Relaxed structures: AlP/Al0.1875Ga0.8125As0.125P0.875 on GaAs(001)

Each layer is strained to the substrate's lattice, and an alloy is one quasirandom cell.

A superlattice of the two layers (Al28As4Ga20P44), relaxed in r2SCAN:
96
Lattice="7.9917 0 0 0 7.9917 0 0 0 31.6905" pbc="T T T"
Al 0.001 7.987 0.644
Al 0.011 4 0.661
Al 3.986 4.039 0.7
Al 3.996 7.947 0.681
P 1.988 4.005 2.001
P 6.004 4.005 1.981
P 1.989 7.983 1.979
P 6.004 7.983 1.976
Al 1.997 1.994 3.293
Al 5.995 1.997 3.286
Al 1.988 5.998 3.31
Al 6.004 5.995 3.303
P 3.998 1.996 4.604
P 7.991 1.996 4.608
P 3.998 5.995 4.609
P 7.991 5.996 4.628
Al 0 0.004 5.93
Al 3.997 0.001 5.923
Al 0 3.992 5.927
Al 3.997 3.995 5.921
P 2 0.002 7.239
P 5.993 0.002 7.239
P 2 3.995 7.239
P 5.993 3.994 7.238
Al 5.994 5.995 8.55
Al 1.999 1.998 8.554
Al 5.994 1.997 8.552
Al 1.998 5.994 8.552
P 3.998 1.996 9.865
P 7.99 1.997 9.866
P 3.998 5.996 9.865
P 7.99 5.995 9.866
Al 3.997 0.001 11.181
Al 7.991 0 11.184
Al 4 3.995 11.173
Al 7.987 3.996 11.177
P 2 0.002 12.497
P 5.992 0.002 12.501
P 2.001 3.994 12.475
P 5.991 3.994 12.497
Al 1.999 2.01 13.799
Al 5.993 2 13.817
Al 2.002 5.982 13.792
Al 5.989 5.992 13.81
P 0.009 2.007 15.116
P 3.986 2.006 15.119
P 0.009 5.984 15.097
P 3.986 5.986 15.117
Ga 3.949 0 16.426
Ga 0.004 4.006 16.439
Al 0.046 7.981 16.399
Ga 3.991 3.996 16.454
P 1.989 4.003 17.767
P 6.002 4.005 17.763
P 1.986 7.984 17.769
As 6.004 7.983 17.761
Ga 1.954 2.004 19.07
Ga 6.039 2.045 19.099
Ga 5.996 5.948 19.134
Ga 1.994 5.988 19.104
P 0.006 2.005 20.443
As 3.99 2.004 20.44
P 0.005 5.986 20.442
P 3.99 5.986 20.438
Ga 0.006 3.999 21.761
Ga 3.99 4.04 21.79
Al 3.997 7.947 21.788
Al 7.991 7.988 21.754
P 1.993 4.004 23.082
P 5.998 4.004 23.085
P 1.991 7.984 23.076
P 6 7.984 23.08
Ga 1.999 2.007 24.384
Ga 5.992 2 24.396
Ga 1.992 5.985 24.397
Ga 5.999 5.992 24.408
P 0.007 2.007 25.708
P 3.988 2.004 25.708
P 0.007 5.986 25.711
P 3.988 5.988 25.712
Ga 3.951 0.001 27.012
Ga 0.003 4.002 27.029
Ga 3.993 3.995 27.038
Al 0.043 7.986 26.994
P 1.991 4.001 28.35
P 6.001 4.002 28.351
P 1.988 7.986 28.353
As 6.002 7.985 28.351
Ga 1.956 2.002 29.655
Ga 6.038 2.044 29.69
Ga 5.994 5.948 29.724
Ga 1.996 5.988 29.686
P 0.01 2.007 31.032
As 3.988 2.007 31.035
P 0.009 5.984 31.029
P 3.987 5.983 31.029
